Relaxed point defects in NBe4C3BSi3 (R3m)

Each is one defect in a periodic cell, named by the atoms that it adds and removes. Nearby atoms may have rearranged, and its site needn't be the most stable one. Unless it was free, the lattice is the bulk crystal's, which may come from another functional.

One interstitial H atom (B9Be36C27HN9Si27, charge +1), loosely relaxed in r2SCAN:
109
Lattice="4.6457 8.0465 0 -4.6457 8.0465 0 0 3.5762 12.5302" pbc="T T T"
N 0.007 5.364 0
N 1.54 8.044 -0.001
N 0.007 10.721 -0.001
N -1.533 13.388 0.003
N 1.549 13.389 0.004
Be 0.002 3.61 0.394
Be -1.537 6.259 0.389
Be 1.539 6.259 0.389
Be 0 8.935 0.385
Be -2.944 8.976 0.423
Be 2.937 8.983 0.427
Be -1.546 11.603 0.39
Be 1.548 11.601 0.391
Be 0.007 13.955 0.469
Be 0.003 5.365 1.701
Be -1.52 8.026 1.714
Be 1.524 8.026 1.714
Be -3.096 10.739 1.705
Be 0.002 10.717 1.694
Be 3.104 10.74 1.709
Be -1.598 13.392 1.721
Be 1.608 13.389 1.724
Be 0.001 16.077 1.662
C 0.001 3.57 2.303
C -1.541 6.25 2.309
C 1.543 6.251 2.31
C -3.087 8.931 2.295
C 0 8.933 2.312
C 3.088 8.933 2.293
C -1.552 11.616 2.31
C 1.554 11.616 2.308
C 0.001 14.299 2.257
Be 0.001 1.773 2.916
Be -1.534 4.462 2.943
Be 1.535 4.461 2.941
Be 0 7.14 2.943
Be -3.093 7.153 2.914
Be 3.091 7.153 2.914
Be -1.546 9.829 2.928
Be 1.545 9.831 2.929
Be -0.001 12.499 2.916
Be 0.003 3.565 4.185
Be -1.547 6.253 4.187
Be 1.551 6.252 4.187
Be -3.09 8.936 4.172
Be 0.002 8.935 4.184
Be 3.095 8.937 4.173
Be -1.548 11.616 4.181
Be 1.553 11.616 4.181
Be 0.003 14.301 4.164
B -0.004 1.782 4.928
B -1.551 4.465 4.937
B 1.543 4.465 4.938
B -0.004 7.148 4.937
B 3.096 7.15 4.924
B -3.104 7.151 4.925
B -1.553 9.831 4.935
B 1.544 9.831 4.935
B -0.004 12.515 4.922
Si -0.004 5.36 5.762
Si -1.554 8.043 5.76
Si 1.545 8.043 5.759
Si -3.102 10.721 5.761
Si -0.005 10.725 5.757
Si 3.093 10.721 5.759
Si -1.55 13.409 5.753
Si 1.54 13.409 5.752
Si -0.005 16.09 5.757
C -1.545 13.412 7.647
C 1.537 13.411 7.645
C -0.009 5.363 7.655
C -1.557 8.041 7.658
C 1.544 8.047 7.655
C -3.099 10.727 7.661
C 0 10.73 7.654
C 3.089 10.728 7.656
C -0.008 16.095 7.659
Si -3.091 12.524 8.24
Si 3.085 12.52 8.244
Si 0.001 7.152 8.257
Si -1.543 9.832 8.254
Si 1.547 9.833 8.262
Si 0 12.516 8.259
Si -1.552 15.198 8.256
Si 1.542 15.196 8.254
Si -0.003 17.885 8.254
C -3.088 12.523 10.135
C 3.085 12.524 10.139
C -0.004 7.152 10.159
C -1.551 9.831 10.158
C 1.547 9.833 10.165
C -0.004 12.517 10.158
C -1.543 15.203 10.155
C 1.54 15.207 10.153
C -0.002 17.891 10.176
Si 0.002 3.597 10.699
Si -1.559 6.268 10.762
Si 1.56 6.268 10.763
Si -3.092 8.941 10.776
Si 0.001 8.94 10.777
Si 3.096 8.941 10.775
Si -1.544 11.618 10.769
Si 1.546 11.622 10.769
Si 0.003 14.303 10.777
H -0.017 4.887 12.434
N 0.008 3.852 12.478
N -1.529 11.619 12.529
N -3.07 14.309 12.524
N 3.086 14.307 12.524

One interstitial H atom (B9Be36C27HN9Si27, charge -1), loosely relaxed in r2SCAN:
109
Lattice="4.6457 8.0465 0 -4.6457 8.0465 0 0 3.5762 12.5302" pbc="T T T"
N -1.538 8.057 0.005
N 1.554 8.056 0.006
N -3.081 10.728 0.004
N 0.007 10.729 0
N 3.096 10.729 0.006
N -1.536 13.405 0.004
N 1.55 13.404 0.004
Be 0.002 3.593 0.362
Be -1.531 6.25 0.36
Be 1.536 6.251 0.363
Be -3.091 8.944 0.388
Be 0.002 8.943 0.388
Be 3.096 8.944 0.387
Be -1.546 11.622 0.387
Be 1.549 11.622 0.388
Be 0.003 14.301 0.387
Be 0.004 5.364 1.667
Be -1.543 8.043 1.691
Be 1.552 8.043 1.691
Be -3.097 10.732 1.69
Be 0.004 10.729 1.693
Be 3.104 10.731 1.691
Be -1.55 13.413 1.688
Be 1.557 13.412 1.688
Be 0.004 16.094 1.689
C 0.003 3.577 2.307
C -1.545 6.257 2.304
C 1.55 6.257 2.305
C -3.095 8.941 2.307
C 0.003 8.941 2.309
C 3.101 8.941 2.307
C -1.547 11.622 2.309
C 1.551 11.622 2.308
C 0.002 14.306 2.298
Be 0.001 1.791 2.923
Be -1.543 4.473 2.922
Be 1.544 4.473 2.922
Be 0.001 7.148 2.921
Be -3.097 7.152 2.918
Be 3.099 7.152 2.918
Be -1.549 9.835 2.923
Be 1.55 9.835 2.923
Be 0 12.521 2.919
Be 0.004 3.577 4.183
Be -1.543 6.256 4.174
Be 1.55 6.255 4.176
Be -3.094 8.942 4.176
Be 0.004 8.939 4.178
Be 3.103 8.943 4.176
Be -1.549 11.622 4.176
Be 1.556 11.623 4.175
Be 0.002 14.305 4.158
B -0.003 1.79 4.939
B -1.551 4.471 4.938
B 1.543 4.47 4.941
B 3.1 7.15 4.92
B -3.104 7.15 4.921
B -0.003 7.152 4.932
B -1.551 9.835 4.933
B 1.546 9.835 4.932
B -0.003 12.525 4.921
Si -0.005 5.369 5.778
Si -1.56 8.041 5.757
Si 1.554 8.041 5.755
Si -3.096 10.725 5.778
Si -0.003 10.739 5.755
Si 3.091 10.729 5.776
Si -1.551 13.412 5.759
Si 1.543 13.413 5.759
Si -0.003 16.091 5.758
C -1.591 8.021 7.632
C 1.584 8.024 7.625
C -0.001 10.772 7.628
C -0.007 5.384 7.669
C -3.081 10.718 7.669
C 3.077 10.719 7.667
C -1.549 13.411 7.657
C 1.545 13.411 7.657
C -0.007 16.093 7.656
Si -0.002 7.226 8.298
Si -1.484 9.795 8.299
Si 1.485 9.798 8.299
Si -3.099 12.517 8.258
Si 0.002 12.522 8.257
Si 3.102 12.511 8.255
Si -1.545 15.197 8.256
Si 1.539 15.196 8.256
Si 0 17.888 8.256
H -0.004 8.942 8.935
C -0.003 7.101 10.199
C -1.599 9.862 10.201
C 1.593 9.863 10.196
C -3.098 12.517 10.157
C 0.002 12.514 10.16
C 3.098 12.519 10.157
C -1.551 15.204 10.159
C 1.548 15.2 10.159
C 0.001 17.881 10.155
Si 0 8.944 10.682
Si 0.001 3.576 10.779
Si -1.545 6.249 10.787
Si 1.549 6.249 10.784
Si -3.104 8.948 10.787
Si 3.11 8.951 10.786
Si -1.556 11.627 10.786
Si 1.565 11.629 10.787
Si 0.002 14.305 10.779
N 0.009 8.942 12.502
N -4.636 11.626 12.528

One interstitial H atom (B9Be36C27HN9Si27, atomic moments summing to 0.6 μB), loosely relaxed in r2SCAN:
109
Lattice="4.6457 8.0465 0 -4.6457 8.0465 0 0 3.5762 12.5302" pbc="T T T"
N -1.542 2.681 0.003
N -3.095 5.365 -0.001
N 0.006 5.361 0.002
N -1.547 8.045 0
N 1.558 8.045 -0.001
N -3.093 10.727 0.001
N 0.004 10.73 0.007
N -1.539 13.411 -0.001
Be -0.001 3.574 0.379
Be -1.554 6.256 0.383
Be 1.552 6.256 0.383
Be -3.102 8.937 0.384
Be -0.002 8.941 0.388
Be 3.099 8.937 0.383
Be -1.549 11.626 0.385
Be 1.546 11.625 0.386
Be -0.001 14.304 0.384
Be -0.002 5.358 1.685
Be -1.555 8.043 1.684
Be 1.553 8.044 1.684
Be -3.105 10.732 1.684
Be -0.001 10.735 1.687
Be 3.1 10.731 1.686
Be -1.548 13.412 1.685
Be 1.547 13.412 1.687
Be -0.001 16.092 1.684
C -0.001 3.574 2.311
C -1.554 6.252 2.299
C 1.553 6.253 2.3
C -3.105 8.936 2.298
C -0.002 8.938 2.282
C 3.101 8.936 2.301
C -1.551 11.629 2.3
C 1.549 11.626 2.302
C -0.002 14.304 2.308
Be -0.005 1.783 2.919
Be -1.556 4.471 2.919
Be 1.547 4.471 2.918
Be -0.006 7.129 2.899
Be -3.102 7.151 2.925
Be 3.096 7.151 2.921
Be -1.574 9.844 2.897
Be 1.561 9.843 2.9
Be -0.003 12.52 2.923
Be -0.011 8.936 4.071
Be -0.013 3.571 4.171
Be -1.569 6.258 4.163
Be 1.548 6.258 4.159
Be -3.109 8.926 4.16
Be 3.085 8.922 4.165
Be -1.553 11.628 4.155
Be 1.526 11.626 4.166
Be -0.02 14.3 4.167
B -0.004 1.786 4.94
B -1.553 4.468 4.939
B 1.549 4.471 4.941
B -0.004 7.131 4.866
B -1.572 9.847 4.86
B 1.556 9.841 4.879
B -3.077 7.164 4.953
B 3.076 7.165 4.951
B 0 12.495 4.95
Si 0.009 5.38 5.766
Si -1.384 8.135 5.828
Si 1.462 8.101 5.799
Si 0.01 10.606 5.806
Si -3.076 10.726 5.766
Si 3.093 10.724 5.768
Si -1.529 13.417 5.777
Si 1.559 13.42 5.779
Si 0.017 16.089 5.778
H -0.024 8.939 6.39
C -0.007 5.366 7.663
C -1.564 8.027 7.708
C 1.569 8.041 7.696
C -3.089 10.731 7.664
C -0.004 10.748 7.699
C 3.101 10.721 7.665
C -1.544 13.404 7.672
C 1.552 13.415 7.674
C -0.007 16.091 7.674
Si 0.009 7.152 8.293
Si -1.546 9.828 8.295
Si 1.549 9.839 8.291
Si -3.098 12.522 8.271
Si 0.01 12.522 8.284
Si 3.098 12.51 8.272
Si -1.546 15.19 8.283
Si 1.541 15.198 8.288
Si 0.011 17.881 8.27
C 0 7.148 10.182
C -1.55 9.835 10.183
C 1.551 9.835 10.182
C -3.098 12.516 10.167
C -0.001 12.52 10.18
C 3.098 12.517 10.167
C -1.545 15.196 10.178
C 1.543 15.195 10.182
C 0 17.88 10.165
Si 0.002 3.575 10.78
Si -1.548 6.256 10.788
Si 1.553 6.256 10.785
Si -3.097 8.939 10.785
Si 0.004 8.939 10.788
Si 3.102 8.939 10.785
Si -1.547 11.624 10.787
Si 1.553 11.625 10.785
Si 0.002 14.304 10.795
N -4.64 11.62 12.526
